Relaxed structures: CrNi4

Films of CrNi4 with (001) faces were cut to different thicknesses. Each has the bulk's composition, and bare surfaces. The in-plane lattice was held at the bulk's, and all atoms relaxed.

CrNi4 (I4/m), relaxed in LDA (SIESTA):
{"group": "I4/m", "cell": {"a": 5.448, "c": 3.398}, "sites": [["Cr", "2a", 0, 0, 0], ["Ni", "8h", 0.1014, 0.703, 0.5]]}

The (001) surface of CrNi4 (I4/m), 3.4 Å film, spin-polarized, relaxed in r2SCAN (VASP):
10
Lattice="5.52 0 0 0 5.52 0 0 0 14.7168" pbc="T T F"
Cr 2.76 2.76 6.143
Ni 1.605 0.43 6.585
Ni 5.09 1.605 6.585
Ni 0.43 3.915 6.585
Ni 3.915 5.09 6.585
Ni 3.19 1.155 8.131
Ni 1.155 2.33 8.131
Ni 4.365 3.19 8.131
Ni 2.33 4.365 8.131
Cr 0 0 8.574

The (001) surface of CrNi4 (I4/m), 3.4 Å film, spin-polarized, relaxed in PBEsol (VASP):
10
Lattice="5.5049 0 0 0 5.5049 0 0 0 14.7168" pbc="T T F"
Cr 2.752 2.752 6.472
Ni 1.635 0.489 6.554
Ni 5.016 1.635 6.554
Ni 0.489 3.87 6.554
Ni 3.87 5.016 6.554
Cr 0 0 8.245
Ni 3.241 1.117 8.162
Ni 1.117 2.264 8.162
Ni 4.388 3.241 8.162
Ni 2.264 4.388 8.162

The (001) surface of CrNi4 (I4/m), 5.2 Å film, spin-polarized, relaxed in r2SCAN (VASP):
15
Lattice="5.52 0 0 0 5.52 0 0 0 16.4337" pbc="T T F"
Cr 2.76 2.76 6.238
Ni 1.628 0.462 6.534
Ni 5.058 1.628 6.534
Ni 0.462 3.892 6.534
Ni 3.892 5.058 6.534
Cr 0 0 8.217
Ni 3.246 1.133 8.217
Ni 1.133 2.274 8.217
Ni 4.387 3.246 8.217
Ni 2.274 4.387 8.217
Ni 1.628 0.462 9.899
Ni 5.058 1.628 9.899
Ni 0.462 3.892 9.899
Ni 3.892 5.058 9.899
Cr 2.76 2.76 10.196

The (001) surface of CrNi4 (I4/m), 5.2 Å film, spin-polarized, relaxed in PBEsol (VASP):
15
Lattice="5.5049 0 0 0 5.5049 0 0 0 16.4337" pbc="T T F"
Ni 1.636 0.512 6.549
Ni 4.993 1.636 6.549
Cr 2.752 2.752 6.473
Ni 0.512 3.869 6.549
Ni 3.869 4.993 6.549
Cr 0 0 8.217
Ni 3.286 1.109 8.217
Ni 1.109 2.219 8.217
Ni 4.396 3.286 8.217
Ni 2.219 4.396 8.217
Ni 1.636 0.512 9.885
Ni 4.993 1.636 9.885
Ni 0.512 3.869 9.885
Ni 3.869 4.993 9.885
Cr 2.752 2.752 9.96

The (001) surface of CrNi4 (I4/m), 5.2 Å film, spin-polarized, relaxed in LDA (SIESTA):
15
Lattice="5.4481 0 0 0 5.4481 0 0 0 16.4337" pbc="T T F"
Ni 1.619 0.533 6.57
Ni 4.915 1.619 6.57
Cr 2.724 2.724 6.555
Ni 0.533 3.829 6.57
Ni 3.829 4.915 6.57
Cr 0 0 8.217
Ni 3.246 1.094 8.217
Ni 1.094 2.202 8.217
Ni 4.354 3.246 8.217
Ni 2.202 4.354 8.217
Ni 1.619 0.533 9.864
Ni 4.915 1.619 9.864
Cr 2.724 2.724 9.878
Ni 0.533 3.829 9.864
Ni 3.829 4.915 9.864

The (001) surface of CrNi4 (I4/m), 6.9 Å film, spin-polarized, relaxed in r2SCAN (VASP):
20
Lattice="5.52 0 0 0 5.52 0 0 0 18.1505" pbc="T T F"
Cr 2.76 2.76 6.245
Ni 1.637 0.466 6.466
Ni 5.054 1.637 6.466
Ni 0.466 3.883 6.466
Ni 3.883 5.054 6.466
Cr 0 0 8.201
Ni 3.283 1.104 8.174
Ni 1.104 2.237 8.174
Ni 4.416 3.283 8.174
Ni 2.237 4.416 8.174
Cr 2.76 2.76 9.95
Ni 1.656 0.523 9.976
Ni 4.997 1.656 9.976
Ni 0.523 3.864 9.976
Ni 3.864 4.997 9.976
Ni 3.226 1.123 11.684
Ni 1.123 2.294 11.684
Ni 4.397 3.226 11.684
Ni 2.294 4.397 11.684
Cr 0 0 11.905

The (001) surface of CrNi4 (I4/m), 6.9 Å film, spin-polarized, relaxed in PBEsol (VASP):
20
Lattice="5.5049 0 0 0 5.5049 0 0 0 18.1505" pbc="T T F"
Ni 1.647 0.516 6.548
Ni 4.989 1.647 6.548
Cr 2.752 2.752 6.487
Ni 0.516 3.858 6.548
Ni 3.858 4.989 6.548
Cr 0 0 8.166
Ni 3.297 1.113 8.218
Ni 1.113 2.208 8.218
Ni 4.392 3.297 8.218
Ni 2.208 4.392 8.218
Ni 1.64 0.544 9.933
Ni 4.961 1.64 9.933
Ni 0.544 3.865 9.933
Ni 3.865 4.961 9.933
Cr 2.752 2.752 9.984
Ni 3.268 1.105 11.603
Ni 1.105 2.237 11.603
Ni 4.399 3.268 11.603
Ni 2.237 4.399 11.603
Cr 0 0 11.664

The (001) surface of CrNi4 (I4/m), 6.9 Å film, spin-polarized, relaxed in LDA (SIESTA):
20
Lattice="5.4481 0 0 0 5.4481 0 0 0 18.1505" pbc="T T F"
Ni 1.632 0.534 6.577
Ni 4.914 1.632 6.577
Cr 2.724 2.724 6.582
Ni 0.534 3.816 6.577
Ni 3.816 4.914 6.577
Cr 0 0 8.167
Ni 3.264 1.103 8.226
Ni 1.103 2.184 8.226
Ni 4.345 3.264 8.226
Ni 2.184 4.345 8.226
Ni 1.621 0.54 9.924
Ni 4.908 1.621 9.924
Ni 0.54 3.827 9.924
Ni 3.827 4.908 9.924
Cr 2.724 2.724 9.984
Cr 0 0 11.568
Ni 3.258 1.092 11.574
Ni 1.092 2.19 11.574
Ni 4.356 3.258 11.574
Ni 2.19 4.356 11.574
